Relaxed surfaces of SbSe2 (C2/m)

Miller indices refer to the conventional cell with roughly a = 14.5 Å, b = 4.1 Å, c = 12.2 Å, beta = 116.2°. A slab's termination, or an adsorbate's site, needn't be the most stable one. Unless it was free, the lattice is the bulk crystal's, which may come from another functional.

A (310) slab (16 Sb and 32 Se atoms), relaxed in r2SCAN+rVV10:
48
Lattice="9.474 0 0 4.3898 11.4752 0 0 0 24.3653" pbc="T T F"
Se 6.581 1.827 7.099
Se 5.825 7.819 7.082
Sb 4.021 2.193 7.456
Se 10.191 2.291 7.455
Se 9.371 7.908 7.613
Sb 3.252 8.026 7.564
Se 8.83 5.633 7.721
Se 7.95 11.198 7.833
Sb 6.252 5.575 8.218
Sb 5.356 11.352 8.329
Se 2.908 5.597 8.352
Se 11.528 11.443 8.409
Sb 10.237 3.226 9.948
Se 4.026 3.019 10.004
Se 12.725 8.842 10.075
Sb 9.46 8.884 10.087
Se 7.602 3.251 10.407
Se 6.793 8.762 10.608
Se 0.964 0.742 10.812
Se 6.243 6.481 10.752
Sb 3.011 6.397 10.943
Sb 7.306 0.757 10.991
Se 9.829 6.576 11.212
Se 4.614 1.143 11.302
Se 10.718 3.865 13.063
Se 9.893 9.907 13.153
Sb 8.026 4.251 13.375
Sb 7.237 10.086 13.423
Se 4.893 4.265 13.553
Se 4.005 10.002 13.613
Se 3.454 7.721 13.757
Se 7.73 1.756 13.958
Se 6.997 7.641 14.29
Sb 10.262 7.599 14.279
Sb 5.095 1.782 14.417
Se 1.832 1.989 14.362
Se 8.194 5.04 15.956
Sb 4.892 5.131 16.036
Se 7.339 10.886 16.013
Sb 13.47 10.908 16.147
Se 2.297 5.285 16.533
Se 10.892 10.85 16.644
Sb 6.996 8.457 16.802
Se 10.351 8.575 16.752
Se 5.14 2.716 16.911
Sb 1.837 2.814 16.91
Se 8.751 3.18 17.266
Se 4.422 8.664 17.284

A (001) slab (4 Sb and 8 Se atoms), relaxed in r2SCAN+rVV10 with the first 6 atoms held:
12
Lattice="4.0664 0 0 -2.0332 7.2493 0 0 0 22.3024" pbc="T T F"
Se 2.033 4.791 9.542
Se 0 1.677 9.714
Sb 0 6.835 9.736
Sb 2.033 2.521 12.58
Se 0 4.548 12.578
Se 0 0.448 12.78
Sb 0 1.881 7.165
Se 0 7.078 7.167
Se 2.033 3.932 7.358
Se 2.033 6.79 14.947
Se 2.033 2.699 15.147
Sb 0 4.753 15.133

A (31-4) slab (20 Sb and 40 Se atoms), relaxed in r2SCAN+rVV10:
60
Lattice="9.474 0 0 -4.086 13.9514 0 0 0 25.8789" pbc="T T F"
Se -0.558 11.14 7.078
Se 4.548 4.391 7.271
Se 8.136 3.794 7.403
Sb 1.99 3.944 7.446
Sb -3.159 10.868 7.503
Se 3.08 10.919 7.648
Se 1.454 6.165 8.54
Se 2.425 12.996 8.505
Sb -0.194 12.86 8.885
Sb -1.174 5.805 8.952
Se 5.102 5.74 9.097
Se -3.368 12.88 9.061
Sb 8.337 2.079 9.537
Se 1.97 2.361 9.611
Sb 3.251 9.109 9.631
Se 6.356 9.214 9.573
Se 5.598 2.009 9.885
Se 0.502 9.075 10.018
Se -0.113 11.132 10.991
Se -1.054 4.2 11.071
Sb 5.297 4.185 11.297
Sb -3.176 11.194 11.273
Se 2.548 3.809 11.377
Se 3.528 10.927 11.466
Se 8.718 0.484 12.007
Se 3.606 7.172 12.006
Sb 5.848 0.213 12.099
Se 2.966 0.04 12.176
Sb 0.817 7.071 12.201
Se 7.36 7.046 12.529
Se 6.656 9.145 13.35
Se 5.662 2.199 13.703
Sb 3.725 9.119 13.678
Sb 2.78 2.026 13.78
Se -0.09 1.755 13.872
Se 0.936 9.019 13.873
Se 1.014 5.264 14.413
Se 1.994 12.382 14.502
Sb 7.718 4.997 14.605
Sb -0.755 12.006 14.582
Se 5.596 11.991 14.808
Se 4.655 5.058 14.888
Se 4.04 7.115 15.861
Se 3.03 0.23 15.993
Sb 1.29 7.081 16.248
Sb 0.291 0.161 16.342
Se -1.814 6.976 16.306
Se 2.572 13.83 16.267
Se 7.91 3.31 16.817
Se -0.56 10.451 16.782
Sb 5.715 10.386 16.927
Sb 4.736 3.33 16.994
Se 3.088 10.026 17.339
Se 2.116 3.195 17.374
Se 1.461 5.272 18.231
Sb 7.7 5.322 18.376
Sb 2.552 12.247 18.433
Se -3.595 12.396 18.476
Se -0.007 11.8 18.608
Se 5.1 5.051 18.801

A (51-4) slab (20 Sb and 40 Se atoms), relaxed in r2SCAN+rVV10 with the first 23 atoms held:
60
Lattice="12.486 0 0 4.0883 11.8665 0 0 0 24.9127" pbc="T T F"
Sb 8.057 5.843 10.678
Se 1.427 3.158 10.818
Se 16.487 11.69 10.859
Se 10.926 5.613 11.147
Sb 6.833 11.5 11.288
Se 10.212 8.823 11.463
Se 9.693 11.112 11.673
Sb 13.072 8.435 11.848
Se 4.891 2.455 11.99
Se 1.904 4.911 12.318
Se 3.418 8.244 12.277
Sb 7.76 2.225 12.459
Sb 4.746 4.893 12.839
Se 10.602 2.208 12.979
Se 13.176 10.741 13.02
Se 7.615 4.663 13.308
Sb 16.008 10.55 13.45
Se 6.902 7.873 13.625
Se 6.382 10.163 13.835
Sb 9.761 7.486 14.01
Se 1.58 1.506 14.151
Se 12.593 7.295 14.439
Se 11.079 3.961 14.48
Se 4.307 10.64 7.164
Se 1.053 0.886 7.607
Se 11.396 4.226 7.679
Sb 7.765 9.218 7.894
Se 8.397 6.679 8.015
Se 10.287 9.95 8.031
Sb 2.193 4.115 8.428
Se 3.161 0.619 8.663
Se 4.792 4.221 8.679
Sb 11.484 6.564 8.686
Se 14.211 6.57 8.9
Sb 6.267 0.302 9.245
Se 13.503 9.803 9.363
Se 8.909 0.24 9.533
Sb 3.794 9.468 9.552
Se 8.208 3.43 9.761
Sb 10.957 3.152 10.124
Se 5.212 5.918 10.236
Se 6.759 9.085 10.314
Sb 4.546 1.163 14.851
Se 9.791 9.942 14.88
Se 7.346 1.259 15.123
Sb 1.699 3.941 15.203
Sb 12.897 9.643 15.449
Se 4.366 3.669 15.583
Se 3.667 6.913 15.823
Se 15.553 9.187 15.991
Sb 6.49 6.741 16.078
Se 10.772 0.592 16.445
Se 9.319 6.729 16.544
Sb 1.028 0.548 16.597
Se 7.764 2.974 16.663
Sb 10.379 3.067 16.886
Se 4.116 0.36 17.317
Se 6.41 8.993 17.269
Sb 8.946 9.534 17.329
Se 1.15 2.872 17.633

A (31-3) slab (16 Sb and 32 Se atoms), relaxed in r2SCAN+rVV10 with the first 18 atoms held:
48
Lattice="9.474 0 0 2.77 12.2416 0 0 0 25.4468" pbc="T T F"
Se 6.665 10.475 10.906
Sb 3.77 10.55 11.194
Se 8.737 1.678 11.297
Sb 5.864 1.396 11.42
Se 10.384 10.436 11.418
Se 2.955 1.319 11.616
Se 5.673 3.754 12.464
Sb 2.764 3.677 12.66
Se 10.488 6.878 12.663
Se 9.365 3.395 12.784
Sb 7.628 6.764 12.887
Se 4.732 6.84 13.174
Se 4.047 9.041 13.668
Sb 10.625 9.116 13.955
Se 6.119 0.244 14.058
Se 7.766 9.003 14.179
Sb 6.016 12.204 14.182
Se 3.107 12.126 14.378
Se 6.276 9.701 7.105
Sb 3.658 9.546 7.558
Se 9.917 9.623 7.675
Se 9.274 11.829 8.117
Sb 6.662 11.784 8.471
Se 1.899 3.163 8.646
Se 3.498 11.804 8.727
Sb 8.786 2.83 8.825
Se 5.543 2.658 8.909
Se 8.289 5.19 9.63
Se 3.702 8.286 9.908
Sb 5.631 4.92 10.03
Sb 10.128 8.269 10.021
Se 2.483 4.84 10.166
Se 7.337 8.286 10.392
Se 3.079 2.274 15.302
Se 7.873 5.507 15.362
Se 6.725 1.992 15.517
Sb 9.845 2.269 15.572
Sb 4.731 5.549 15.609
Se 2.111 5.503 15.941
Se 10.895 7.702 16.375
Sb 7.774 7.782 16.559
Se 6.29 11.005 16.699
Sb 3.15 10.961 16.831
Se 5.111 7.635 16.956
Se 9.973 10.736 17.235
Sb 6.661 0.856 17.952
Se 0.515 1.007 17.959
Se 4.127 0.393 18.258

A (51-4) slab (40 Sb and 80 Se atoms), relaxed in r2SCAN+rVV10 with the first 46 atoms held:
120
Lattice="12.551 0 0 4.4168 23.6101 0 0 0 25.0878" pbc="T T F"
Sb 4.082 6.091 10.678
Sb 12.566 17.896 10.678
Se 11.934 11.484 10.818
Se 7.867 23.289 10.818
Se 12.356 0.025 10.859
Se 8.289 11.83 10.859
Se 4.799 3.303 11.147
Se 13.283 15.108 11.147
Sb 9.031 9.09 11.288
Sb 4.964 20.895 11.288
Se 7.601 5.023 11.463
Se 3.534 16.828 11.463
Se 9.596 6.261 11.673
Se 5.529 18.066 11.673
Sb 8.166 2.194 11.848
Sb 4.099 13.999 11.848
Se 12.398 7.981 11.99
Se 8.331 19.786 11.99
Se 4.841 11.259 12.277
Se 13.747 11.605 12.318
Se 13.325 23.064 12.277
Se 9.68 23.41 12.318
Sb 13.116 5.193 12.459
Sb 9.048 16.998 12.459
Sb 2.105 8.912 12.839
Sb 10.589 20.717 12.839
Se 1.474 2.5 12.979
Se 10.38 2.846 13.02
Se 9.958 14.305 12.979
Se 6.313 14.651 13.02
Se 2.823 6.124 13.308
Se 11.307 17.929 13.308
Sb 11.122 0.106 13.45
Sb 7.055 11.911 13.45
Se 5.625 7.844 13.625
Se 14.109 19.649 13.625
Se 7.62 9.082 13.835
Se 16.104 20.887 13.835
Sb 6.19 5.015 14.01
Sb 14.674 16.82 14.01
Se 10.422 10.802 14.151
Se 6.355 22.607 14.151
Se 6.932 2.275 14.439
Se 2.865 14.08 14.439
Se 3.287 2.621 14.48
Se 11.771 14.426 14.48
Se 11.646 0.023 7.278
Se 3.696 2.557 7.632
Se 1.276 0.558 7.704
Se 12.16 14.202 7.672
Sb 16.096 19.559 7.926
Se 8.7 5.444 8.03
Sb 7.185 7.553 7.972
Se 4.708 17.239 7.996
Se 5 6.028 8.053
Se 13.521 17.787 8.1
Sb 9.027 22.947 8.42
Sb 13.272 11.125 8.462
Sb 5.918 3.208 8.745
Se 14.001 8.62 8.704
Se 9.289 12.256 8.733
Sb 14.28 15.313 8.685
Se 9.91 20.483 8.671
Se 5.881 20.692 8.704
Se 9.971 8.926 8.772
Se 6.776 0.551 8.922
Se 2.92 12.253 8.994
Sb 10.757 6.409 9.212
Sb 6.792 18.006 9.275
Se 5.522 14.089 9.403
Se 9.585 2.263 9.471
Se 7.51 15.342 9.642
Sb 14.627 23.157 9.553
Se 11.537 3.464 9.81
Se 1.811 5.192 9.772
Sb 5.768 11.365 9.778
Se 10.277 17.011 9.799
Sb 2.395 2.464 9.96
Sb 10.923 14.199 9.99
Se 3.21 8.759 10.228
Se 11.689 20.608 10.188
Se 15.217 20.139 10.32
Se 6.69 8.348 10.426
Sb 7.139 19.788 14.734
Sb 11.081 7.894 14.816
Se 8.526 5.761 14.897
Se 4.469 17.602 14.885
Se 12.048 5.321 15.136
Sb 12.767 11.526 15.166
Se 7.984 17.114 15.166
Sb 8.699 23.524 15.275
Sb 5.171 14.725 15.405
Sb 9.436 2.69 15.524
Se 3.748 10.66 15.548
Se 13.382 8.904 15.561
Se 9.401 20.737 15.569
Se 5.697 11.904 15.8
Se 12.184 22.362 15.86
Se 9.753 0.028 16.038
Sb 12.885 19.758 16.047
Sb 4.465 7.76 16.088
Se 12.357 1.864 16.377
Se 8.476 13.59 16.445
Se 5.284 5.218 16.546
Se 5.918 1.822 16.561
Se 1.288 5.492 16.627
Sb 9.364 10.985 16.613
Se 13.89 16.932 16.607
Sb 5.346 22.468 16.595
Se 9.744 17.215 16.71
Sb 2.011 2.972 16.874
Sb 10.682 14.771 16.895
Se 6.125 19.957 17.243
Sb 7.942 6.492 17.344
Se 10.203 8.026 17.329
Se 6.539 8.675 17.267
Sb 3.648 18.158 17.338
Se 15.007 20.447 17.302
Se 11.594 11.649 17.631
Se 7.486 23.521 17.614

A (31-2) slab (16 Sb and 32 Se atoms), relaxed in r2SCAN+rVV10 with the first 24 atoms held:
48
Lattice="9.474 0 0 0.1519 11.155 0 0 0 24.3873" pbc="T T F"
Se 4.499 4.562 10.17
Se 6.25 9.938 10.207
Sb 1.626 4.319 10.36
Sb 3.39 9.883 10.452
Se 9.132 1.127 10.645
Se 8.191 4.293 10.569
Se 0.494 10.028 10.712
Se 1.435 6.862 10.788
Sb 6.236 1.272 10.905
Sb 8 6.836 10.997
Se 3.376 1.217 11.15
Se 5.127 6.593 11.186
Se 1.881 3.856 13.201
Se 3.632 9.232 13.237
Sb 8.482 3.613 13.391
Sb 0.772 9.178 13.482
Se 5.573 3.587 13.6
Se 6.514 0.422 13.675
Se 7.35 9.322 13.742
Se 8.291 6.157 13.818
Sb 3.618 0.566 13.936
Sb 5.382 6.131 14.027
Se 0.758 0.512 14.18
Se 2.509 5.888 14.217
Se 7.118 5.342 7.219
Se 8.886 10.582 7.191
Sb 4.534 5.056 7.489
Se 1.304 4.927 7.649
Sb 6.23 10.539 7.595
Se 2.273 1.755 7.656
Se 4.063 7.539 7.693
Se 3.103 10.667 7.78
Sb 9.128 1.795 7.97
Sb 1.41 7.423 8.134
Se 5.984 1.88 8.216
Se 7.734 7.339 8.264
Se 8.748 3.111 16.123
Se 1.024 8.57 16.172
Sb 5.598 3.026 16.253
Sb 7.354 8.654 16.417
Se 4.057 10.938 16.607
Se 2.945 2.91 16.694
Se 5.704 5.522 16.738
Se 4.735 8.695 16.731
Sb 0.93 11.065 16.792
Sb 2.474 5.394 16.898
Se 9.364 5.108 17.168
Se 7.747 11.023 17.196

A (51-2) slab (20 Sb and 40 Se atoms), relaxed in r2SCAN+rVV10 with the first 22 atoms held:
60
Lattice="11.156 0 0 2.8354 12.1598 0 0 0 26.1043" pbc="T T F"
Se 4.752 1.604 11.183
Se 2.734 7.206 11.163
Se 6.791 0.639 11.862
Se 11.645 7.196 11.882
Sb 9.168 9.987 12.346
Sb 10.799 4.457 12.389
Se 2.133 3.77 12.547
Se 6.627 10.431 12.537
Se 10.151 1.7 12.858
Se 8.492 7.198 12.868
Sb 1.486 1.012 13.017
Sb 5.952 7.642 13.059
Se 5.493 4.831 13.544
Se 3.475 10.433 13.524
Se 7.532 3.866 14.223
Se 12.386 10.423 14.242
Sb 7.073 1.054 14.707
Sb 11.54 7.684 14.75
Se 4.533 1.498 14.898
Se 2.874 6.996 14.908
Se 10.892 4.927 15.219
Se 9.233 10.425 15.229
Se 7.98 6.365 7.26
Se 3.585 9.799 7.658
Sb 7.747 3.803 7.847
Se 5.14 4.021 7.874
Sb 12.194 10.148 8.045
Se 7.042 0.671 8.079
Se 11.469 7.637 8.103
Sb 4.702 1.289 8.432
Se 6.728 10.473 8.544
Se 1.833 4.155 8.642
Sb 2.63 6.641 8.572
Se 8.701 9.597 9.457
Se 10.83 4.092 9.578
Sb 8.458 6.891 9.746
Se 1.409 0.745 10.054
Sb 4.466 10.215 10.112
Se 5.851 7.199 10.229
Sb 9.951 1.07 10.261
Se 7.737 3.95 10.496
Se 12.49 10.578 10.602
Sb 5.173 4.498 10.679
Sb 2.187 4.166 15.502
Sb 6.65 10.749 15.656
Se 1.336 1.447 15.814
Se 6.239 8.061 15.979
Se 10.257 1.506 16.603
Se 8.264 7.141 16.714
Sb 7.609 4.563 16.935
Sb 12.444 11.128 16.862
Se 5.179 4.836 17.271
Se 3.603 10.198 17.359
Se 7.2 1.418 17.477
Sb 3.221 7.554 17.48
Sb 4.642 1.649 17.571
Se 11.724 8.073 17.726
Se 1.952 4.738 18.241
Se 7.053 11.284 18.159
Se 11.148 5.913 18.615

A (11-3) slab (16 Sb and 32 Se atoms), relaxed in r2SCAN+rVV10 with the first 21 atoms held:
48
Lattice="7.529 0 0 1.2893 14.9 0 0 0 26.9226" pbc="T T F"
Sb 5.65 2.746 11.218
Se 1.72 14.022 11.601
Se 5.354 9.519 11.668
Se 7.012 6.02 11.918
Se 3.15 1.783 12.248
Se 5.669 13.117 12.27
Se 1.806 8.88 12.6
Se 3.465 5.381 12.85
Se 7.098 0.878 12.917
Sb 3.168 12.154 13.3
Sb 6.773 7.943 13.631
Sb 0.948 4.278 13.742
Sb 4.552 0.067 14.073
Se 4.256 6.84 14.523
Se 8.151 11.343 14.456
Se 5.914 3.34 14.773
Se 4.57 10.438 15.125
Se 3.341 14.003 15.103
Se 0.708 6.201 15.455
Se 2.367 2.702 15.705
Se 7.289 13.098 15.772
Se 5.712 10.816 7.171
Sb 3.901 2.585 7.994
Sb 3.548 9.765 8.13
Se 6.591 12.282 8.749
Se 1.441 1.804 8.876
Se 8.037 8.67 9.028
Se 5.455 0.919 9.358
Se 4.305 4.511 9.505
Se 2.893 11.667 9.637
Se 4.56 8.069 10.012
Se 0.647 3.58 10.188
Sb 7.933 10.772 10.501
Sb 4.183 14.757 10.522
Sb 1.862 7.13 10.728
Sb 1.971 9.389 16.128
Sb 7.198 1.714 16.443
Sb 5.707 5.494 16.375
Sb 4.847 12.319 16.814
Se 3.144 4.213 17.339
Se 7.072 8.542 17.285
Se 4.822 0.616 17.657
Se 3.368 7.614 17.923
Se 2.235 11.213 18.011
Se 7.131 3.455 18.389
Se 6.239 10.361 18.515
Sb 4.686 2.705 19.007
Sb 3.778 9.578 19.381
